Relaxed surfaces of RbLaO2 (R-3m)

Miller indices refer to the conventional cell with roughly a = 3.8 Å, c = 19.6 Å. A slab's termination, or an adsorbate's site, needn't be the most stable one. Unless it was free, the lattice is the bulk crystal's, which may come from another functional.

A (10-14) slab (6 La, 12 O and 6 Rb atoms), relaxed in r2SCAN:
24
Lattice="3.7377 0 0 0 7.8326 0 0 0 29.8916" pbc="T T F"
Rb 1.869 2.476 7.994
O 0 4.874 8.17
La 1.869 6.333 8.3
O 0 0.152 8.459
O 1.869 6.601 10.606
La 0 0.408 10.853
Rb 0 4.252 10.921
O 1.869 1.954 11.123
O 0 0.544 13.341
La 1.869 2.126 13.603
Rb 1.869 6.058 13.568
O 0 3.723 13.852
O 1.869 2.326 16.039
La 0 3.923 16.289
Rb 0 7.824 16.323
O 1.869 5.505 16.551
O 0 4.095 18.769
Rb 1.869 1.797 18.971
La 1.869 5.641 19.039
O 0 7.281 19.286
O 1.869 5.897 21.433
La 0 7.549 21.591
O 1.869 1.175 21.722
Rb 0 3.573 21.898

A (0001) slab (4 La, 8 O and 4 Rb atoms), relaxed in r2SCAN:
16
Lattice="3.7377 0 0 0 6.4739 0 0 0 28.9726" pbc="T T F"
Rb 0 0.218 8.269
O 1.869 5.547 9.929
O 0 2.054 10.169
La 0 4.29 11.07
La 1.869 1.079 11.372
O 1.869 3.325 12.337
O 0 6.379 12.471
Rb 1.869 5.317 14.426
Rb 0 2.235 14.547
O 1.869 1.173 16.501
O 0 4.228 16.636
La 0 0 17.6
La 1.869 3.263 17.903
O 1.869 5.499 18.803
O 0 2.005 19.044
Rb 1.869 0.861 20.704

A (10-17) slab (14 La, 28 O and 14 Rb atoms), relaxed in r2SCAN:
56
Lattice="7.4754 0 0 -1.8688 9.9884 0 0 0 30.7274" pbc="T T F"
Rb 5.601 9.469 7.848
O -0.112 7.698 8.876
O 3.849 7.697 8.885
La 1.87 6.211 9.1
La 5.61 6.062 9.268
O 0.066 4.678 9.441
O 3.673 4.689 9.446
Rb 5.558 2.436 10.021
Rb 1.898 2.504 9.977
O -0.009 0.289 10.792
O 3.747 0.303 10.978
La 0.01 8.727 11.052
La 3.731 8.708 11.069
O 1.864 7.088 11.255
O 5.613 7.056 11.375
Rb 0.044 4.907 12.259
Rb 3.696 4.903 12.264
O 5.608 2.729 13.024
O 1.867 2.72 13.061
La 0.001 1.141 13.212
La 3.737 1.122 13.247
O -0.02 9.521 13.402
O 3.758 9.517 13.422
Rb 1.858 7.358 14.294
Rb 5.617 7.367 14.281
O 0.014 5.177 15.215
O 3.724 5.162 15.169
La 5.606 3.585 15.344
La 1.869 3.56 15.383
O -0.014 1.969 15.512
O 3.752 1.983 15.559
Rb -0.01 9.766 16.447
Rb 3.748 9.775 16.433
O 1.849 7.616 17.306
O 5.626 7.613 17.326
La -0.001 6.004 17.515
La 3.739 6.023 17.481
O 1.867 4.416 17.703
O 5.608 4.425 17.666
Rb -0.044 2.238 18.468
Rb 3.78 2.242 18.463
O 1.863 0.089 19.353
O 5.611 0.057 19.473
O 3.728 6.842 19.749
La 1.875 8.425 19.658
La 5.597 8.406 19.676
O 0.009 6.856 19.936
Rb 1.918 4.71 20.707
Rb 5.578 4.641 20.75
O -0.066 2.468 21.287
O 3.803 2.456 21.282
La 1.866 1.084 21.459
La 5.606 0.934 21.628
O 1.757 9.437 21.842
O -1.757 9.435 21.851
Rb 0.006 7.665 22.88
